Relaxed surfaces of CsKSn2O3 (R-3m)

Miller indices refer to the conventional cell with roughly a = 6.2 Å, c = 14.4 Å. A slab's termination, or an adsorbate's site, needn't be the most stable one. Unless it was free, the lattice is the bulk crystal's, which may come from another functional.

A (0001) slab (6 Cs, 6 K, 18 O and 12 Sn atoms), relaxed in r2SCAN:
42
Lattice="6.2111 0 0 0 10.758 0 0 0 31.3624" pbc="T T F"
K 0 0.078 8.569
Sn 3.106 8.934 9.695
Sn 0 3.624 9.777
Cs 0 7.123 10.474
Cs 3.106 1.867 10.584
O 1.521 9.916 10.601
O 4.69 9.916 10.601
O 0 1.749 10.703
O 1.497 4.449 10.918
O 4.714 4.449 10.918
O 3.106 7.296 10.911
Sn 3.106 5.408 11.791
Sn 0 10.733 11.757
K 0 3.643 13.234
K 3.106 8.914 13.235
Sn 0 7.169 14.641
Sn 3.106 1.796 14.663
Cs 0 0 15.681
O 3.106 0 15.681
O 1.557 2.682 15.704
O 4.655 2.682 15.704
O 0 5.379 15.681
Cs 3.106 5.379 15.681
O 1.557 8.076 15.658
O 4.655 8.076 15.658
Sn 0 3.589 16.721
Sn 3.106 8.962 16.699
K 3.106 1.844 18.127
K 0 7.115 18.129
Sn 0 0.025 19.606
Sn 3.106 5.35 19.571
O 1.497 6.309 20.445
O 4.714 6.309 20.445
O 3.106 3.462 20.451
O 0 9.009 20.659
O 1.521 0.842 20.761
O 4.69 0.842 20.761
Cs 3.106 8.891 20.779
Cs 0 3.635 20.888
Sn 0 7.134 21.586
Sn 3.106 1.824 21.667
K 0 10.68 22.794

A (0001) slab (3 Cs, 3 K, 9 O and 6 Sn atoms), relaxed in r2SCAN with the first 7 atoms held:
21
Lattice="6.2111 0 0 -3.1056 5.379 0 0 0 29.8861" pbc="T T F"
Sn 0 3.586 13.184
O 0 1.793 14.205
Cs 3.106 1.793 14.205
O -1.553 4.483 14.205
O 1.553 4.483 14.205
Sn 0 0 15.226
K 0 3.586 16.702
Sn 0 0 8.345
Cs 0 3.586 8.694
O 1.509 0.871 9.444
O 4.702 0.871 9.444
O 3.106 3.636 9.444
Sn 3.106 1.793 10.308
K 0 0 11.637
Sn 3.106 1.793 18.261
Cs 0 0 19.222
O 3.106 0.034 19.385
O 1.582 2.673 19.385
O 4.629 2.673 19.385
Sn 0 3.586 20.354
K 3.106 1.793 21.525

A (01-15) slab (8 Cs, 8 K, 24 O and 16 Sn atoms), relaxed in r2SCAN:
56
Lattice="6.2111 0 0 0 20.5244 0 0 0 26.8508" pbc="T T F"
Cs 0 20.358 7.998
O 3.106 0.202 8.649
Sn 0 16.965 9.149
Sn 3.106 6.908 9.184
K 3.106 2.494 9.726
Sn 0 9.113 9.75
K 0 13.228 9.846
O 1.476 18.222 9.788
O 4.735 18.222 9.788
O 1.525 7.9 10.15
O 4.686 7.9 10.15
Sn 3.106 19.482 10.176
Cs 0 5.278 10.375
O 3.106 5.298 10.464
Cs 3.106 15.803 10.587
O 0 15.702 10.836
Sn 0 1.867 11.667
Sn 3.106 12.231 11.658
O 1.55 3.204 12.068
O 4.661 3.204 12.068
K 0 18.607 12.112
O 1.531 13.462 12.151
O 4.68 13.462 12.151
Sn 3.106 4.539 12.399
K 3.106 8.309 12.379
Sn 0 14.79 12.677
Cs 0 11.028 13.273
O 3.106 11.019 13.334
O 0 0.971 13.517
Cs 3.106 0.963 13.578
Sn 3.106 17.725 14.173
K 0 3.681 14.472
Sn 0 7.451 14.451
K 3.106 13.907 14.739
O 1.575 19.052 14.7
O 4.636 19.052 14.7
O 1.555 8.787 14.783
O 4.656 8.787 14.783
Sn 3.106 10.124 15.184
Sn 0 20.284 15.192
O 3.106 16.813 16.015
Cs 0 16.712 16.264
O 0 6.692 16.387
Cs 3.106 6.712 16.476
O 1.581 4.091 16.7
O 4.63 4.091 16.7
Sn 0 13.033 16.675
K 3.106 19.286 17.005
Sn 3.106 2.877 17.101
K 0 9.496 17.125
O 1.63 14.292 17.062
O 4.581 14.292 17.062
Sn 0 5.083 17.667
Sn 3.106 15.55 17.702
O 0 11.788 18.201
Cs 3.106 12.157 18.853

A (10-17) slab (12 Cs, 12 K, 36 O and 24 Sn atoms), relaxed in r2SCAN with the first 34 atoms held:
84
Lattice="12.4223 0 0 -3.1056 13.5081 0 0 0 28.3121" pbc="T T F"
K 3.106 6.282 12.167
K 9.317 6.282 12.167
O -1.553 13.036 12.167
O 1.553 13.036 12.167
O 4.658 13.036 12.167
O 7.764 13.036 12.167
Sn 0 8.494 12.876
Sn 6.211 8.494 12.876
O 0 10.537 13.162
Cs 3.106 10.537 13.162
O 6.211 10.537 13.162
Cs 9.317 10.537 13.162
Sn 0 12.58 13.447
Sn 6.211 12.58 13.447
K 0 1.284 14.156
K 6.211 1.284 14.156
O -1.553 8.038 14.156
O 1.553 8.038 14.156
O 4.658 8.038 14.156
O 7.764 8.038 14.156
Sn 3.106 3.496 14.865
Sn 9.317 3.496 14.865
Cs 0 5.539 15.15
O 3.106 5.539 15.15
Cs 6.211 5.539 15.15
O 9.317 5.539 15.15
Sn 3.106 7.583 15.436
Sn 9.317 7.583 15.436
O 1.553 3.04 16.145
O 4.658 3.04 16.145
O 7.764 3.04 16.145
O 10.869 3.04 16.145
K 0 9.794 16.145
K 6.211 9.794 16.145
K -0.078 2.889 8.527
Cs 6.065 6.993 8.943
Cs -0.16 7.072 8.871
Sn 3.054 5.032 8.963
Sn 9.182 5.023 8.987
Sn 2.88 9.047 9.288
Sn 9.094 9.048 9.297
O -1.487 9.532 9.396
O 4.734 9.461 9.422
O 2.932 7.029 9.507
O 9.255 7.033 9.494
O 1.431 4.423 10.09
O 10.86 4.473 10.103
O 4.518 4.623 10.344
O 7.788 4.614 10.415
K -0.032 11.295 10.369
K 6.121 11.287 10.372
Sn 12.412 0.01 10.902
Sn 6.202 0.075 10.909
Cs 3.127 1.988 11.021
Cs 9.234 2 11.058
O -0.044 2.061 11.203
O 6.179 2.058 11.477
Sn -0.054 4.121 11.483
Sn 6.137 4.127 11.548
O -0.032 0.51 16.836
Sn 9.245 11.949 16.765
Sn 3.051 11.955 16.829
O 6.17 0.506 17.109
Cs 3.024 0.568 17.255
Cs 9.339 0.579 17.291
Sn -0.01 2.493 17.404
Sn 6.203 2.558 17.41
K 3.02 4.768 17.945
K 9.284 4.803 17.939
O -1.527 11.463 17.896
O 7.626 11.451 17.969
O 1.547 11.607 18.214
O 4.54 11.648 18.217
O -0.059 9.049 18.822
O 6.046 9.039 18.801
O 1.627 6.561 18.94
O 7.84 6.595 18.887
Sn -0.216 7.036 19.029
Sn 5.987 7.019 19.01
Sn 6.161 11.037 19.347
Sn -0.135 11.058 19.327
Cs 9.17 9.074 19.364
Cs 2.953 9.011 19.451
K 3.034 13.187 19.784
